Relaxed surfaces of Sn2YTh2S3 (I4/mmm)

Miller indices refer to the conventional cell with roughly a = 4.0 Å, c = 23.2 Å. A slab's termination, or an adsorbate's site, needn't be the most stable one. Unless it was free, the lattice is the bulk crystal's, which may come from another functional.

A (001) slab (3 S, 2 Sn, 2 Th and 1 Y atoms), relaxed in r2SCAN+rVV10 with the first 4 atoms held:
8
Lattice="4.0467 0 0 0 4.0467 0 0 0 24.5614" pbc="T T F"
Sn 2.023 0 10.94
Sn 0 2.023 10.94
Th 0 0 13.624
S 2.023 2.023 14.07
S 0 0 7.586
Th 2.023 2.023 8.332
Y 2.023 2.023 16.655
S 0 0 16.785

A (112) slab (12 S, 8 Sn, 8 Th and 4 Y atoms), relaxed in r2SCAN+rVV10:
32
Lattice="5.7229 0 0 0 11.9702 0 0 0 25.4505" pbc="T T F"
S 2.861 8.692 7.794
Th 0 8.342 8.15
Sn 1.422 5.315 8.34
Sn 4.301 5.315 8.34
S 0 11.312 8.614
Y 2.861 11.119 8.876
S 2.861 1.803 9.158
Th 0 2.378 9.359
Th 2.861 7.568 10.597
S 0 7.904 10.802
Sn 1.435 4.622 11.251
Sn 4.288 4.622 11.251
Y 0 10.55 11.319
S 2.861 10.6 11.446
S 0 1.21 11.95
Th 2.861 1.73 12.064
Th 0 6.82 13.387
S 2.861 7.34 13.501
S 0 9.92 14.005
Y 2.861 9.97 14.132
Sn 1.427 3.928 14.199
Sn 4.296 3.928 14.199
S 2.861 0.646 14.649
Th 0 0.982 14.853
Th 2.861 6.172 16.091
S 0 6.747 16.292
Y 0 9.401 16.574
S 2.861 9.208 16.837
Sn 1.44 3.235 17.111
Sn 4.283 3.235 17.111
Th 2.861 0.208 17.3
S 0 11.828 17.657

A (110) slab (24 S, 16 Sn, 16 Th and 8 Y atoms), relaxed in r2SCAN+rVV10:
64
Lattice="5.7229 0 0 0 23.2462 0 0 0 27.0659" pbc="T T F"
Sn 1.431 17.435 7.674
Sn 4.292 17.435 7.674
S 0 2.676 9.069
S 2.861 8.947 9.069
S 0 11.665 9.285
S 2.861 14.201 9.28
Th 0 14.767 9.34
Th 2.861 20.102 9.34
S 0 20.668 9.28
S 2.861 23.204 9.285
Th 2.861 2.929 9.496
Th 0 8.694 9.496
Y 0 0.064 9.591
Y 2.861 11.559 9.591
Sn 1.431 5.812 10.391
Sn 4.292 5.812 10.391
Sn 1.431 17.435 10.618
Sn 4.292 17.435 10.618
Y 2.861 0.046 12.097
Th 0 3.137 12.07
Th 2.861 8.486 12.07
Y 0 11.577 12.097
S 0 14.281 12.126
Th 2.861 14.794 12.118
Th 0 20.075 12.118
S 2.861 20.588 12.126
S 2.861 2.744 12.176
S 0 8.879 12.176
S 2.861 11.643 12.213
S 0 23.226 12.213
Sn 1.431 5.812 13.416
Sn 4.292 5.812 13.416
Sn 1.431 17.435 13.65
Sn 4.292 17.435 13.65
S 2.861 0.02 14.853
S 0 2.658 14.94
Th 2.861 3.171 14.947
Th 0 8.452 14.947
S 2.861 8.965 14.94
S 0 11.603 14.853
S 2.861 14.367 14.889
S 0 20.502 14.889
Y 2.861 11.669 14.968
Th 0 14.76 14.996
Th 2.861 20.109 14.996
Y 0 23.2 14.968
Sn 1.431 5.812 16.448
Sn 4.292 5.812 16.448
Sn 1.431 17.435 16.675
Sn 4.292 17.435 16.675
Y 0 11.687 17.475
Y 2.861 23.183 17.475
Th 2.861 14.552 17.569
Th 0 20.317 17.569
Th 0 3.144 17.726
Th 2.861 8.479 17.726
S 0 0.042 17.781
S 2.861 2.578 17.786
S 0 9.045 17.786
S 2.861 11.581 17.781
S 0 14.299 17.997
S 2.861 20.57 17.997
Sn 1.431 5.812 19.392
Sn 4.292 5.812 19.392

A (103) slab (18 S, 12 Sn, 12 Th and 6 Y atoms), relaxed in r2SCAN+rVV10:
48
Lattice="4.0467 0 0 0 26.2254 0 0 0 26.3811" pbc="T T F"
Sn 2.023 2.916 8.216
S 0 10.539 8.151
Sn 0 16.206 8.305
S 2.023 6.905 8.477
S 0 20.131 8.537
Th 0 13.011 9.414
Y 2.023 9.367 9.469
Th 2.023 25.983 9.498
Th 0 5.4 9.623
Th 2.023 18.654 9.765
Y 0 22.414 9.831
Sn 0 2.244 10.209
Sn 2.023 15.458 10.244
S 2.023 11.639 10.966
S 0 24.782 11.081
S 0 8.521 11.436
S 2.023 21.551 11.582
S 2.023 5.147 11.724
S 0 18.271 11.846
Sn 2.023 1.381 12.253
Sn 0 14.514 12.269
Th 0 11.238 12.969
Th 2.023 24.34 13.021
Y 2.023 7.487 13.12
Y 0 20.612 13.261
Th 0 3.758 13.361
Th 2.023 16.86 13.412
Sn 0 0.491 14.128
Sn 2.023 13.585 14.112
S 2.023 9.827 14.535
S 0 22.951 14.657
S 0 6.548 14.799
S 2.023 19.578 14.945
S 2.023 3.316 15.3
S 0 16.459 15.415
Sn 0 12.64 16.137
Sn 2.023 25.854 16.172
Y 2.023 5.684 16.55
Th 0 9.444 16.616
Th 2.023 22.699 16.758
Th 0 2.115 16.883
Y 0 18.732 16.912
Th 2.023 15.088 16.968
S 2.023 7.968 17.844
S 0 21.193 17.904
Sn 2.023 11.892 18.076
S 2.023 17.559 18.23
Sn 0 25.182 18.165
